Relaxed structures from a DFT study of Mn on Rh's site at the 1/2⟨110⟩ 60° dislocation in Rh (Fm-3m)

They can include metastable forms and reference structures, such as a clean host or a free molecule. Learned potentials proposed many of the starting structures, and made any amorphous part.

The defect in the dipole's cell (MnRh629, net moment 1.8 μB), relaxed in PBEsol with the first 429 atoms held:
630
Lattice="40.6923 0 -0.6684 1.2043 26.2167 0.6924 0 0 8.0214" pbc="T T T"
Rh 19.523 1.009 -0.283
Rh 21.156 3.115 -0.21
Rh 19.806 7.525 -0.113
Rh 23.121 18.385 0.141
Rh 27.5 18.365 0.097
Rh 2.021 7.829 0.24
Rh 25.531 20.588 0.215
Rh 30.449 20.615 0.274
Rh 27.092 22.721 0.34
Rh 22.22 22.829 0.285
Rh 23.88 24.935 0.37
Rh 31.973 22.773 0.484
Rh 35.343 20.712 0.672
Rh 36.815 22.917 0.705
Rh 2.701 1.299 0.774
Rh 40.088 20.876 0.786
Rh 41.566 23.092 0.764
Rh 7.524 1.367 0.937
Rh 4.237 3.482 0.891
Rh 40.325 14.306 0.942
Rh 38.699 18.637 0.91
Rh 17.13 1.117 1.041
Rh 12.33 1.321 1.006
Rh 9.119 3.534 1.036
Rh 37.264 16.377 1.008
Rh 21.91 0.917 1.071
Rh 18.78 3.206 1.115
Rh 13.991 3.427 1.091
Rh 5.761 5.64 1.101
Rh 34.191 18.426 1.138
Rh 20.435 5.313 1.179
Rh 15.682 5.508 1.171
Rh 10.679 5.668 1.161
Rh 17.535 7.624 1.223
Rh 13.092 7.872 1.235
Rh 8.712 7.89 1.279
Rh 19.139 9.757 1.275
Rh 14.644 9.988 1.295
Rh 10.167 10.113 1.344
Rh 20.701 11.896 1.32
Rh 16.198 12.118 1.341
Rh 4.257 7.856 1.431
Rh 5.706 10.07 1.444
Rh 7.198 12.293 1.428
Rh 11.697 12.292 1.371
Rh 22.263 14.033 1.359
Rh 17.765 14.255 1.383
Rh 13.247 14.443 1.402
Rh 8.709 14.504 1.432
Rh 23.808 16.174 1.398
Rh 19.325 16.389 1.43
Rh 14.805 16.59 1.442
Rh 29.72 18.397 1.384
Rh 2.382 25.305 1.436
Rh 2.685 12.212 1.54
Rh 4.172 14.444 1.496
Rh 1.112 16.556 1.548
Rh 5.676 16.668 1.478
Rh 10.244 16.691 1.451
Rh 25.307 18.332 1.461
Rh 20.916 18.511 1.486
Rh 16.405 18.732 1.489
Rh 2.59 18.792 1.498
Rh 7.199 18.879 1.478
Rh 11.812 18.861 1.483
Rh 22.987 20.644 1.546
Rh 18.137 20.854 1.539
Rh 4.077 21.012 1.474
Rh 13.427 21.012 1.526
Rh 8.749 21.069 1.501
Rh 5.6 23.218 1.488
Rh 7.151 25.407 1.544
Rh 1.209 9.975 1.613
Rh 28.017 20.592 1.568
Rh 24.642 22.739 1.644
Rh 19.818 22.943 1.608
Rh 15.054 23.141 1.586
Rh 10.326 23.24 1.551
Rh 11.919 25.398 1.622
Rh 32.883 20.661 1.745
Rh 29.538 22.744 1.726
Rh 26.279 24.889 1.735
Rh 21.478 25.03 1.687
Rh 16.687 25.248 1.658
Rh 34.413 22.821 1.972
Rh 0.304 1.219 2.051
Rh 1.797 3.434 2.077
Rh 37.731 20.793 2.1
Rh 39.194 23.009 2.075
Rh 40.692 25.222 2.07
Rh 5.11 1.342 2.204
Rh 40.986 18.722 2.196
Rh 9.931 1.367 2.315
Rh 6.673 3.512 2.323
Rh 3.327 5.594 2.303
Rh 41.111 12.137 2.288
Rh 39.531 16.474 2.272
Rh 36.434 18.532 2.334
Rh 19.523 1.009 2.391
Rh 14.732 1.227 2.363
Rh 16.392 3.313 2.441
Rh 11.568 3.517 2.406
Rh 21.156 3.115 2.464
Rh 18.073 5.403 2.511
Rh 13.223 5.612 2.504
Rh 8.193 5.663 2.482
Rh 19.806 7.525 2.561
Rh 15.296 7.746 2.563
Rh 10.905 7.923 2.589
Rh 16.886 9.868 2.619
Rh 31.955 18.4 2.62
Rh 6.492 7.859 2.666
Rh 7.936 10.096 2.723
Rh 12.404 10.082 2.652
Rh 18.446 12.002 2.666
Rh 13.949 12.223 2.691
Rh 9.446 12.31 2.731
Rh 20.013 14.139 2.709
Rh 15.511 14.36 2.73
Rh 4.946 12.263 2.812
Rh 6.442 14.485 2.795
Rh 10.978 14.492 2.751
Rh 21.568 16.268 2.755
Rh 17.072 16.499 2.775
Rh 3.393 16.621 2.843
Rh 7.96 16.694 2.798
Rh 12.528 16.655 2.783
Rh 23.121 18.385 2.815
Rh 27.5 18.365 2.771
Rh 18.676 18.633 2.826
Rh 4.893 18.845 2.82
Rh 14.114 18.809 2.823
Rh 9.506 18.885 2.816
Rh 1.739 20.95 2.801
Rh 6.413 21.054 2.822
Rh 3.238 23.165 2.794
Rh 4.764 25.371 2.82
Rh 2.021 7.829 2.913
Rh 3.464 10.04 2.855
Rh 1.901 14.385 2.884
Rh 25.531 20.588 2.889
Rh 30.449 20.615 2.948
Rh 20.527 20.749 2.879
Rh 15.775 20.943 2.871
Rh 11.086 21.055 2.852
Rh 17.43 23.051 2.935
Rh 7.963 23.243 2.859
Rh 12.687 23.206 2.908
Rh 9.538 25.418 2.928
Rh 27.092 22.721 3.014
Rh 22.22 22.829 2.959
Rh 23.88 24.935 3.044
Rh 19.08 25.14 3.009
Rh 14.3 25.339 2.979
Rh 31.973 22.773 3.157
Rh 35.343 20.712 3.346
Rh 2.701 1.299 3.447
Rh 36.815 22.917 3.379
Rh 41.566 23.092 3.438
Rh 40.088 20.876 3.459
Rh 7.524 1.367 3.611
Rh 4.237 3.482 3.565
Rh 40.325 14.306 3.616
Rh 38.699 18.637 3.584
Rh 21.91 0.917 3.744
Rh 17.13 1.117 3.714
Rh 12.33 1.321 3.679
Rh 9.119 3.534 3.71
Rh 37.264 16.377 3.682
Rh 18.78 3.206 3.788
Rh 13.991 3.427 3.765
Rh 15.682 5.508 3.845
Rh 5.761 5.64 3.775
Rh 10.679 5.668 3.835
Rh 34.191 18.426 3.811
Rh 20.435 5.313 3.852
Rh 17.535 7.624 3.897
Rh 13.092 7.872 3.909
Rh 19.139 9.757 3.949
Rh 8.712 7.89 3.953
Rh 14.644 9.988 3.969
Rh 10.167 10.113 4.018
Rh 20.7 11.896 3.994
Rh 16.198 12.118 4.015
Rh 11.697 12.292 4.044
Rh 22.263 14.033 4.033
Rh 4.257 7.856 4.105
Rh 5.706 10.07 4.117
Rh 7.198 12.293 4.102
Rh 17.765 14.255 4.057
Rh 13.247 14.443 4.076
Rh 8.709 14.504 4.106
Rh 23.808 16.174 4.072
Rh 19.325 16.389 4.104
Rh 14.805 16.59 4.116
Rh 10.244 16.691 4.125
Rh 25.307 18.332 4.135
Rh 29.72 18.397 4.058
Rh 4.077 21.012 4.148
Rh 2.382 25.305 4.11
Rh 2.685 12.212 4.213
Rh 4.172 14.444 4.17
Rh 1.112 16.556 4.222
Rh 5.676 16.668 4.152
Rh 20.916 18.511 4.16
Rh 16.405 18.732 4.162
Rh 2.59 18.792 4.172
Rh 7.199 18.879 4.152
Rh 11.812 18.861 4.156
Rh 22.987 20.644 4.22
Rh 28.017 20.592 4.242
Rh 18.137 20.854 4.213
Rh 13.427 21.012 4.2
Rh 8.749 21.069 4.175
Rh 5.6 23.218 4.161
Rh 10.326 23.24 4.225
Rh 7.151 25.407 4.217
Rh 1.209 9.975 4.286
Rh 24.642 22.739 4.318
Rh 19.818 22.943 4.282
Rh 15.054 23.141 4.26
Rh 16.687 25.248 4.332
Rh 11.919 25.398 4.295
Rh 32.883 20.661 4.419
Rh 29.538 22.744 4.4
Rh 26.279 24.889 4.408
Rh 21.478 25.03 4.36
Rh 34.413 22.821 4.646
Rh 0.304 1.219 4.725
Rh 39.194 23.009 4.749
Rh 40.692 25.222 4.744
Rh 1.797 3.434 4.751
Rh 37.731 20.793 4.774
Rh 5.11 1.342 4.877
Rh 39.531 16.474 4.946
Rh 40.986 18.722 4.87
Rh 14.732 1.227 5.036
Rh 9.931 1.367 4.989
Rh 6.672 3.512 4.996
Rh 3.327 5.594 4.977
Rh 41.111 12.137 4.962
Rh 36.434 18.532 5.008
Rh 19.523 1.009 5.065
Rh 21.156 3.115 5.138
Rh 16.392 3.313 5.115
Rh 11.568 3.517 5.079
Rh 18.073 5.403 5.184
Rh 13.223 5.612 5.177
Rh 8.193 5.663 5.156
Rh 19.806 7.525 5.234
Rh 15.296 7.746 5.237
Rh 6.492 7.859 5.34
Rh 10.905 7.923 5.263
Rh 16.886 9.868 5.293
Rh 12.404 10.082 5.325
Rh 18.446 12.002 5.34
Rh 31.955 18.4 5.294
Rh 7.936 10.096 5.397
Rh 13.949 12.223 5.365
Rh 9.446 12.31 5.404
Rh 20.013 14.139 5.382
Rh 15.511 14.36 5.403
Rh 10.978 14.492 5.425
Rh 21.568 16.268 5.429
Rh 17.072 16.499 5.448
Rh 27.5 18.365 5.445
Rh 3.464 10.04 5.529
Rh 4.946 12.263 5.486
Rh 6.442 14.485 5.469
Rh 3.393 16.621 5.517
Rh 7.96 16.694 5.472
Rh 12.528 16.655 5.456
Rh 23.121 18.385 5.488
Rh 18.676 18.633 5.5
Rh 4.893 18.845 5.494
Rh 14.114 18.809 5.497
Rh 9.506 18.885 5.49
Rh 1.739 20.95 5.475
Rh 15.775 20.943 5.544
Rh 6.413 21.054 5.496
Rh 11.086 21.055 5.526
Rh 3.238 23.165 5.468
Rh 7.963 23.243 5.533
Rh 4.764 25.371 5.494
Rh 2.021 7.829 5.587
Rh 1.901 14.385 5.557
Rh 25.531 20.588 5.563
Rh 30.449 20.615 5.622
Rh 20.527 20.749 5.552
Rh 22.22 22.829 5.633
Rh 17.43 23.051 5.608
Rh 12.687 23.206 5.582
Rh 9.538 25.418 5.602
Rh 27.091 22.721 5.688
Rh 23.88 24.935 5.718
Rh 19.08 25.14 5.682
Rh 14.3 25.339 5.653
Rh 31.973 22.773 5.831
Rh 35.343 20.712 6.02
Rh 2.701 1.299 6.121
Rh 40.088 20.876 6.133
Rh 36.815 22.917 6.052
Rh 41.566 23.092 6.112
Rh 4.237 3.482 6.239
Rh 7.524 1.367 6.284
Rh 40.325 14.306 6.29
Rh 38.699 18.637 6.258
Rh 21.91 0.917 6.418
Rh 17.13 1.117 6.388
Rh 12.33 1.321 6.353
Rh 13.991 3.427 6.438
Rh 9.119 3.534 6.383
Rh 5.761 5.64 6.449
Rh 37.264 16.377 6.356
Rh 18.78 3.206 6.462
Rh 20.435 5.313 6.526
Rh 15.682 5.508 6.518
Rh 10.679 5.668 6.509
Rh 34.191 18.426 6.485
Rh 17.535 7.624 6.571
Rh 8.712 7.89 6.627
Rh 13.092 7.872 6.583
Rh 19.139 9.757 6.622
Rh 14.644 9.988 6.643
Rh 10.167 10.113 6.691
Rh 20.701 11.896 6.667
Rh 16.198 12.118 6.689
Rh 11.697 12.292 6.718
Rh 22.263 14.033 6.706
Rh 17.765 14.255 6.731
Rh 23.808 16.174 6.746
Rh 29.72 18.397 6.731
Rh 4.257 7.856 6.778
Rh 5.706 10.071 6.791
Rh 7.198 12.293 6.775
Rh 4.172 14.444 6.843
Rh 13.247 14.443 6.75
Rh 8.709 14.504 6.78
Rh 19.325 16.389 6.778
Rh 14.805 16.59 6.79
Rh 5.676 16.668 6.826
Rh 10.244 16.691 6.799
Rh 25.307 18.332 6.808
Rh 20.916 18.511 6.834
Rh 16.405 18.732 6.836
Rh 2.59 18.792 6.846
Rh 7.199 18.879 6.826
Rh 11.812 18.861 6.83
Rh 4.077 21.012 6.821
Rh 8.749 21.069 6.848
Rh 5.6 23.218 6.835
Rh 2.382 25.305 6.784
Rh 2.685 12.212 6.887
Rh 1.112 16.556 6.895
Rh 22.987 20.644 6.893
Rh 28.017 20.592 6.915
Rh 18.137 20.854 6.886
Rh 13.427 21.012 6.874
Rh 15.054 23.141 6.934
Rh 10.326 23.24 6.898
Rh 7.151 25.407 6.891
Rh 1.209 9.975 6.96
Rh 24.642 22.739 6.991
Rh 19.818 22.943 6.956
Rh 21.478 25.03 7.035
Rh 16.687 25.248 7.006
Rh 11.919 25.398 6.969
Rh 32.883 20.661 7.092
Rh 29.538 22.743 7.074
Rh 26.279 24.889 7.082
Rh 34.413 22.821 7.319
Rh 0.304 1.219 7.398
Rh 1.797 3.434 7.424
Rh 37.731 20.793 7.447
Rh 39.194 23.009 7.422
Rh 40.692 25.222 7.417
Rh 40.986 18.722 7.544
Rh 5.11 1.342 7.551
Rh 41.111 12.137 7.635
Rh 39.531 16.474 7.62
Rh 14.732 1.227 7.71
Rh 9.931 1.367 7.662
Rh 6.672 3.512 7.67
Rh 3.327 5.594 7.651
Rh 36.434 18.532 7.681
Rh 16.392 3.313 7.788
Rh 11.568 3.517 7.753
Rh 8.193 5.663 7.829
Rh 18.073 5.403 7.858
Rh 13.223 5.612 7.851
Rh 15.296 7.746 7.911
Rh 10.905 7.924 7.936
Rh 6.492 7.859 8.014
Rh 16.886 9.868 7.967
Rh 12.404 10.082 7.999
Rh 18.446 12.002 8.014
Rh 13.949 12.223 8.038
Rh 31.955 18.4 7.967
Rh 7.936 10.096 8.07
Rh 9.446 12.31 8.078
Rh 20.013 14.139 8.057
Rh 15.511 14.36 8.078
Rh 6.442 14.485 8.143
Rh 10.978 14.492 8.1
Rh 21.568 16.268 8.102
Rh 17.072 16.499 8.123
Rh 7.96 16.694 8.146
Rh 12.528 16.655 8.131
Rh 1.739 20.95 8.149
Rh 3.238 23.165 8.142
Rh 3.464 10.04 8.202
Rh 4.946 12.263 8.16
Rh 1.901 14.385 8.232
Rh 3.393 16.621 8.191
Rh 18.676 18.633 8.174
Rh 4.893 18.845 8.168
Rh 14.114 18.809 8.171
Rh 9.506 18.885 8.164
Rh 20.527 20.749 8.227
Rh 15.775 20.943 8.219
Rh 6.413 21.054 8.171
Rh 11.086 21.055 8.2
Rh 7.963 23.243 8.207
Rh 4.764 25.371 8.168
Rh 17.43 23.051 8.283
Rh 12.687 23.206 8.256
Rh 14.3 25.339 8.327
Rh 9.538 25.418 8.276
Rh 19.08 25.14 8.357
Rh 39.639 9.878 -0.3
Rh 29.06 0.848 -0.169
Rh 24.291 0.858 -0.246
Rh 25.885 3.016 -0.176
Rh 22.784 5.244 -0.15
Rh 38.204 7.617 -0.202
Rh 35.096 9.697 -0.171
Rh 36.58 11.948 -0.234
Rh 33.526 14.043 -0.164
Rh 33.828 0.95 -0.06
Rh 30.612 3.041 -0.111
Rh 35.334 3.165 -0.058
Rh 27.466 5.189 -0.124
Rh 32.128 5.259 -0.088
Rh 36.812 5.38 -0.079
Rh 24.399 7.395 -0.106
Rh 29.031 7.377 -0.09
Rh 33.604 7.463 -0.111
Rh 25.97 9.563 -0.076
Rh 30.54 9.571 -0.092
Rh 21.407 9.666 -0.066
Rh 27.504 11.749 -0.056
Rh 32.038 11.806 -0.118
Rh 29.015 13.961 -0.051
Rh 38.6 1.124 0.006
Rh 40.088 3.338 0.003
Rh 22.965 11.813 -0.027
Rh 24.514 13.964 0.006
Rh 26.045 16.141 0.032
Rh 28.686 24.889 0.439
Rh 33.509 24.956 0.602
Rh 0.867 5.543 0.702
Rh 38.302 25.131 0.701
Rh 40.469 7.723 1.048
Rh 38.845 12.043 1.031
Rh 26.675 0.84 1.121
Rh 23.523 3.05 1.141
Rh 37.371 9.779 1.109
Rh 35.792 14.115 1.095
Rh 31.446 0.887 1.229
Rh 28.244 3.009 1.19
Rh 25.128 5.202 1.197
Rh 29.81 5.215 1.228
Rh 34.467 5.307 1.248
Rh 22.097 7.447 1.226
Rh 26.709 7.37 1.234
Mn 31.317 7.409 1.229
Rh 35.914 7.534 1.185
Rh 32.81 9.62 1.207
Rh 34.312 11.874 1.165
Rh 31.266 13.988 1.238
Rh 32.747 16.214 1.195
Rh 36.21 1.034 1.311
Rh 32.97 3.093 1.255
Rh 37.708 3.247 1.306
Rh 39.171 5.462 1.281
Rh 23.685 9.6 1.267
Rh 28.255 9.559 1.251
Rh 25.234 11.763 1.298
Rh 29.771 11.766 1.255
Rh 26.766 13.944 1.32
Rh 28.276 16.159 1.327
Rh 31.1 24.913 1.846
Rh 35.905 25.035 1.998
Rh 24.291 0.858 2.428
Rh 39.639 9.878 2.374
Rh 36.58 11.948 2.44
Rh 38.058 14.211 2.351
Rh 35.003 16.279 2.438
Rh 29.06 0.848 2.506
Rh 25.885 3.016 2.499
Rh 22.784 5.244 2.523
Rh 27.466 5.189 2.548
Rh 33.601 7.463 2.539
Rh 38.204 7.617 2.471
Rh 35.096 9.697 2.5
Rh 33.526 14.042 2.511
Rh 33.828 0.95 2.612
Rh 30.611 3.04 2.561
Rh 35.334 3.165 2.616
Rh 32.127 5.258 2.565
Rh 36.812 5.38 2.595
Rh 24.399 7.395 2.566
Rh 29.03 7.377 2.561
Rh 25.97 9.563 2.598
Rh 30.541 9.569 2.559
Rh 21.407 9.666 2.607
Rh 27.504 11.748 2.617
Rh 22.964 11.813 2.647
Rh 32.038 11.807 2.553
Rh 29.015 13.961 2.622
Rh 30.506 16.184 2.606
Rh 38.6 1.124 2.68
Rh 40.088 3.338 2.676
Rh 24.514 13.964 2.679
Rh 26.045 16.141 2.706
Rh 28.686 24.889 3.112
Rh 33.508 24.956 3.275
Rh 0.867 5.543 3.376
Rh 38.301 25.131 3.374
Rh 40.468 7.723 3.723
Rh 38.846 12.043 3.705
Rh 26.673 0.838 3.795
Rh 23.523 3.05 3.815
Rh 37.373 9.781 3.782
Rh 34.309 11.868 3.839
Rh 35.793 14.117 3.769
Rh 31.445 0.885 3.902
Rh 28.249 3.014 3.863
Rh 32.974 3.089 3.93
Rh 25.125 5.2 3.87
Rh 29.801 5.206 3.9
Rh 34.466 5.308 3.922
Rh 22.099 7.447 3.901
Rh 26.704 7.371 3.909
Rh 31.318 7.41 3.879
Rh 35.919 7.533 3.859
Rh 23.685 9.601 3.941
Rh 28.256 9.558 3.926
Rh 32.815 9.629 3.879
Rh 29.769 11.772 3.93
Rh 31.267 13.991 3.911
Rh 32.747 16.215 3.869
Rh 36.211 1.034 3.985
Rh 37.708 3.246 3.979
Rh 39.172 5.462 3.954
Rh 25.234 11.763 3.972
Rh 26.765 13.944 3.993
Rh 28.276 16.157 4.001
Rh 31.099 24.913 4.519
Rh 35.904 25.037 4.673
Rh 39.639 9.878 5.047
Rh 38.058 14.211 5.025
Rh 24.291 0.858 5.101
Rh 38.199 7.618 5.145
Rh 36.579 11.948 5.114
Rh 35.003 16.279 5.112
Rh 29.059 0.849 5.179
Rh 25.886 3.016 5.172
Rh 30.613 3.041 5.236
Rh 22.784 5.244 5.197
Rh 27.465 5.189 5.223
Rh 32.133 5.248 5.249
Rh 24.404 7.395 5.241
Rh 29.017 7.378 5.246
Rh 33.616 7.462 5.225
Rh 30.535 9.582 5.245
Rh 35.096 9.696 5.175
Rh 32.038 11.807 5.228
Rh 33.526 14.041 5.184
Rh 33.826 0.954 5.287
Rh 35.338 3.164 5.29
Rh 36.815 5.378 5.269
Rh 25.968 9.565 5.272
Rh 21.407 9.667 5.281
Rh 27.502 11.749 5.291
Rh 22.964 11.813 5.321
Rh 29.016 13.957 5.296
Rh 30.507 16.184 5.28
Rh 38.6 1.124 5.354
Rh 40.088 3.338 5.35
Rh 24.514 13.964 5.353
Rh 26.045 16.141 5.38
Rh 28.685 24.888 5.786
Rh 33.509 24.956 5.949
Rh 0.867 5.543 6.05
Rh 38.302 25.131 6.048
Rh 40.468 7.723 6.395
Rh 38.845 12.043 6.378
Rh 35.793 14.117 6.442
Rh 26.673 0.838 6.468
Rh 23.523 3.05 6.489
Rh 28.249 3.015 6.539
Rh 25.125 5.2 6.545
Rh 35.92 7.533 6.53
Rh 37.373 9.781 6.457
Rh 34.309 11.868 6.515
Rh 32.747 16.215 6.543
Rh 31.445 0.885 6.577
Rh 32.973 3.089 6.601
Rh 29.801 5.206 6.576
Rh 34.466 5.308 6.594
Rh 39.172 5.461 6.629
Rh 22.099 7.447 6.573
Rh 26.704 7.371 6.58
Rh 31.318 7.41 6.602
Rh 23.684 9.601 6.614
Rh 28.256 9.557 6.598
Rh 32.815 9.63 6.556
Rh 25.234 11.763 6.646
Rh 29.769 11.772 6.601
Rh 31.267 13.992 6.586
Rh 36.211 1.034 6.659
Rh 37.708 3.246 6.654
Rh 26.765 13.944 6.667
Rh 28.276 16.157 6.674
Rh 31.099 24.913 7.193
Rh 35.904 25.037 7.345
Rh 38.058 14.211 7.699
Rh 35.003 16.279 7.785
Rh 30.506 16.184 7.955

The defect in the perfect supercell (MnRh242, net moment 1.8 μB), relaxed in PBEsol with the first 39 atoms held:
243
Lattice="20.8401 0 1.3369 11.5778 19.6482 1.3369 0 0 8.0214" pbc="T T T"
Rh 6.947 6.549 1.337
Rh 8.49 8.733 1.337
Rh 7.719 4.366 2.674
Rh 9.262 6.549 2.674
Rh 6.175 8.733 2.674
Rh 10.806 8.733 2.674
Rh 16.981 10.916 2.674
Rh 21.612 10.916 2.674
Rh 18.525 13.099 2.674
Rh 20.068 15.282 2.674
Rh 6.947 6.549 4.011
Rh 8.49 8.733 4.011
Rh 19.296 10.916 4.011
Rh 23.928 10.916 4.011
Rh 20.84 13.099 4.011
Rh 7.719 4.366 5.348
Rh 9.262 6.549 5.348
Rh 6.175 8.733 5.348
Rh 10.806 8.733 5.348
Rh 16.981 10.916 5.348
Rh 21.612 10.916 5.348
Rh 18.525 13.099 5.348
Rh 20.068 15.282 5.348
Rh 6.947 6.549 6.685
Rh 8.49 8.733 6.685
Rh 19.296 10.916 6.685
Rh 23.928 10.916 6.685
Rh 20.84 13.099 6.685
Rh 7.719 4.366 8.021
Rh 9.262 6.549 8.021
Rh 6.175 8.733 8.021
Rh 10.806 8.733 8.021
Rh 16.981 10.916 8.021
Rh 21.612 10.916 8.021
Rh 18.525 13.099 8.021
Rh 20.068 15.282 8.021
Rh 19.296 10.916 9.358
Rh 23.928 10.916 9.358
Rh 20.84 13.099 9.358
Rh 2.317 0.001 1.337
Rh 6.945 0 1.337
Rh 11.578 0 1.336
Rh 16.225 0.001 1.326
Rh 3.859 2.184 1.336
Rh 8.491 2.183 1.337
Rh 13.125 2.182 1.336
Rh 17.758 2.168 1.326
Rh 5.403 4.367 1.337
Rh 10.035 4.366 1.337
Rh 14.668 4.365 1.337
Rh 11.578 6.549 1.337
Rh 16.209 6.55 1.336
Rh 13.122 8.733 1.337
Rh 10.034 10.916 1.337
Rh 14.665 10.917 1.336
Rh 11.577 13.1 1.336
Rh 13.119 15.285 1.336
Rh 18.525 0.002 2.646
Rh 4.626 0.001 2.674
Rh 9.264 0 2.674
Rh 13.891 0.001 2.675
Rh 1.541 2.181 2.673
Rh 6.175 2.184 2.673
Rh 10.806 2.183 2.673
Rh 15.442 2.18 2.674
Rh 20.065 2.18 2.672
Rh 3.087 4.366 2.674
Rh 12.35 4.367 2.673
Rh 16.98 4.369 2.675
Rh 21.611 4.364 2.672
Rh 4.631 6.55 2.674
Rh 13.893 6.55 2.673
Rh 18.526 6.55 2.673
Rh 23.156 6.549 2.674
Rh 15.438 8.731 2.674
Rh 20.068 8.733 2.674
Rh 24.7 8.733 2.674
Rh 7.718 10.916 2.674
Rh 12.349 10.918 2.674
Rh 26.243 10.916 2.674
Rh 9.261 13.1 2.673
Rh 13.893 13.1 2.673
Rh 23.156 13.099 2.674
Rh 27.788 13.1 2.674
Rh 10.807 15.281 2.674
Rh 15.437 15.283 2.673
Rh 24.699 15.283 2.674
Rh 29.331 15.287 2.672
Rh 12.345 17.469 2.674
Rh 16.98 17.465 2.673
Rh 21.612 17.465 2.674
Rh 26.246 17.468 2.672
Rh 30.868 17.482 2.662
Rh 2.318 0.001 4.008
Rh 6.946 0.001 4.01
Rh 11.583 0 4.01
Rh 16.213 0.002 4.01
Rh 20.836 0 4.01
Rh 3.859 2.185 4.01
Rh 8.491 2.183 4.01
Rh 13.123 2.185 4.01
Rh 17.753 2.18 4.011
Rh 5.404 4.367 4.011
Rh 10.035 4.367 4.011
Rh 14.665 4.366 4.01
Rh 19.295 4.364 4.01
Rh 16.211 6.545 4.011
Rh 20.84 6.549 4.01
Rh 11.578 6.551 4.011
Rh 13.121 8.734 4.011
Rh 17.753 8.732 4.011
Rh 22.384 8.733 4.011
Rh 10.034 10.917 4.011
Rh 14.666 10.915 4.011
Rh 11.576 13.105 4.01
Rh 16.209 13.099 4.01
Rh 25.472 13.1 4.011
Rh 13.123 15.284 4.01
Rh 17.752 15.282 4.01
Rh 22.384 15.282 4.011
Rh 27.017 15.285 4.009
Rh 14.664 17.465 4.01
Rh 19.297 17.465 4.011
Rh 23.928 17.464 4.01
Rh 28.562 17.471 4.009
Rh 4.631 0.001 5.348
Rh 9.265 0 5.347
Rh 13.892 0 5.346
Rh 1.541 2.182 5.348
Rh 6.175 2.184 5.347
Rh 10.807 2.183 5.347
Rh 15.442 2.181 5.346
Rh 20.065 2.18 5.348
Rh 3.088 4.366 5.347
Rh 12.35 4.367 5.348
Rh 16.98 4.369 5.346
Rh 21.611 4.365 5.348
Rh 4.631 6.55 5.348
Rh 13.894 6.55 5.348
Rh 18.526 6.55 5.348
Rh 23.156 6.55 5.347
Rh 15.438 8.731 5.347
Rh 20.069 8.733 5.347
Rh 24.7 8.733 5.348
Rh 7.719 10.916 5.348
Rh 12.349 10.918 5.347
Rh 26.243 10.916 5.348
Rh 9.261 13.1 5.348
Rh 13.894 13.1 5.347
Rh 23.156 13.099 5.348
Rh 27.787 13.101 5.347
Rh 10.807 15.281 5.345
Rh 15.437 15.283 5.348
Rh 24.7 15.283 5.347
Rh 29.332 15.287 5.347
Rh 12.345 17.47 5.345
Rh 16.981 17.465 5.347
Rh 21.612 17.465 5.348
Rh 26.246 17.469 5.347
Rh 30.874 17.471 5.346
Rh 18.524 0.001 5.373
Rh 2.312 0.002 6.684
Rh 6.946 0.001 6.684
Rh 11.579 0 6.685
Rh 16.225 0.001 6.694
Rh 20.824 0.001 6.694
Rh 3.857 2.183 6.684
Rh 8.491 2.183 6.684
Rh 13.125 2.182 6.684
Rh 17.759 2.169 6.694
Rh 5.403 4.366 6.684
Rh 10.035 4.366 6.684
Rh 14.668 4.365 6.684
Rh 19.296 4.363 6.685
Rh 11.578 6.549 6.684
Rh 16.209 6.55 6.685
Rh 20.84 6.55 6.684
Rh 13.122 8.732 6.684
Rh 17.753 8.733 6.684
Rh 22.384 8.733 6.685
Rh 10.034 10.917 6.684
Rh 14.665 10.917 6.684
Rh 11.578 13.1 6.685
Rh 16.209 13.1 6.684
Rh 25.472 13.1 6.684
Rh 13.119 15.285 6.683
Rh 17.752 15.283 6.684
Rh 22.384 15.282 6.684
Rh 27.017 15.285 6.685
Rh 14.663 17.467 6.684
Rh 19.296 17.466 6.684
Rh 23.928 17.465 6.685
Rh 28.562 17.471 6.685
Rh 4.631 0.001 8.021
Rh 9.263 0 8.021
Rh 13.897 0 8.021
Mn 18.525 0.001 8.02
Rh 1.541 2.182 8.02
Rh 6.175 2.183 8.021
Rh 10.807 2.183 8.021
Rh 15.441 2.182 8.021
Rh 20.057 2.169 8.02
Rh 3.088 4.366 8.022
Rh 12.351 4.366 8.021
Rh 16.983 4.364 8.021
Rh 21.614 4.37 8.021
Rh 4.631 6.55 8.021
Rh 13.894 6.549 8.021
Rh 18.525 6.547 8.021
Rh 23.154 6.547 8.021
Rh 15.438 8.733 8.021
Rh 20.068 8.733 8.021
Rh 24.699 8.732 8.021
Rh 7.719 10.917 8.021
Rh 12.349 10.916 8.021
Rh 26.244 10.917 8.021
Rh 9.262 13.103 8.021
Rh 13.893 13.101 8.021
Rh 23.156 13.099 8.022
Rh 27.788 13.1 8.021
Rh 10.804 15.286 8.02
Rh 15.436 15.283 8.021
Rh 24.699 15.283 8.021
Rh 29.332 15.287 8.022
Rh 12.345 17.469 8.02
Rh 16.98 17.466 8.021
Rh 21.612 17.465 8.021
Rh 26.246 17.468 8.022
Rh 30.869 17.483 8.03
Rh 20.824 0.001 9.347
Rh 19.296 4.364 9.357
Rh 20.84 6.55 9.358
Rh 17.753 8.733 9.358
Rh 22.383 8.732 9.358
Rh 16.209 13.1 9.358
Rh 25.473 13.102 9.358
Rh 17.753 15.283 9.358
Rh 22.384 15.282 9.358
Rh 27.013 15.28 9.358
Rh 14.662 17.467 9.358
Rh 19.296 17.466 9.358
Rh 23.931 17.466 9.358
Rh 28.569 17.482 9.358
